Relaxed surfaces of Mo3LaSr3O12 (P-1)

Miller indices refer to the conventional cell with roughly a = 5.7 Å, b = 9.8 Å, c = 9.5 Å, alpha = 110.1°, beta = 90.0°, gamma = 90.0°. A slab's termination, or an adsorbate's site, needn't be the most stable one. Unless it was free, the lattice is the bulk crystal's, which may come from another functional.

A (001) slab (4 La, 12 Mo, 48 O and 12 Sr atoms), relaxed in r2SCAN+U with the first 36 atoms held:
76
Lattice="5.6588 0 0 0.0066 9.7912 0 0 0 31.8702" pbc="T T F"
O 3.85 0.713 12.542
O 3.151 7.936 12.532
O 0.108 8.574 12.539
La 1.404 0.87 12.625
O 0.234 3.005 12.586
O 2.897 3.546 12.619
O 1.146 5.629 12.642
Sr 4.264 5.668 12.637
Mo 4.23 8.958 13.847
Mo 1.445 4.098 13.868
O 5.423 0.293 14.662
O 1.731 2.465 14.723
O 4.598 7.402 14.705
O 2.674 9.454 14.672
O 5.57 4.582 14.756
O 2.654 5.114 14.791
Sr 4.247 2.482 15.128
Sr 1.412 7.294 15.122
Sr 1.413 0.766 16.742
Sr 4.254 5.746 16.748
O 3.929 0.784 17.148
O 3.012 7.926 17.079
O 0.096 8.458 17.114
O 0.237 2.955 17.208
O 2.993 3.586 17.198
O 1.069 5.637 17.165
Mo 1.436 4.082 18.023
Mo 4.222 8.941 18.002
La 4.256 2.378 19.245
Sr 1.402 7.371 19.233
O 4.52 7.411 19.228
O 5.425 0.244 19.284
O 1.81 2.536 19.328
O 5.559 4.465 19.331
O 2.515 5.104 19.338
O 2.77 9.493 19.251
O 3.029 4.686 8.113
O 3.008 0.393 8.235
O 1.019 2.332 8.158
Sr 4.242 2.53 8.217
O 0.074 5.228 8.167
Sr 1.421 7.251 8.214
O 3.895 7.317 8.234
O 0.311 9.432 8.263
Mo 1.443 0.822 9.017
Mo 4.21 5.699 9.01
O 5.52 1.235 10.341
Sr 1.391 4.113 10.297
O 4.524 4.139 10.275
O 2.741 6.227 10.319
O 5.463 6.814 10.32
La 4.268 8.933 10.289
O 2.522 1.882 10.368
O 1.839 9.063 10.383
Mo 4.218 2.457 11.481
Mo 1.447 7.335 11.502
Mo 1.442 0.791 20.389
Mo 4.219 5.705 20.368
O 3.138 1.367 21.502
O 0.139 2.013 21.529
O 3.827 3.976 21.488
La 1.398 4.107 21.581
O 0.203 6.226 21.55
O 2.926 6.813 21.551
O 1.143 8.9 21.595
Sr 4.276 8.927 21.574
Mo 4.216 2.426 22.854
Mo 1.456 7.34 22.86
O 2.651 2.855 23.636
O 5.354 3.609 23.606
O 1.771 5.723 23.636
Sr 1.418 0.717 23.653
O 4.641 0.916 23.712
Sr 4.245 5.79 23.656
O 5.593 7.812 23.704
O 2.638 8.353 23.757
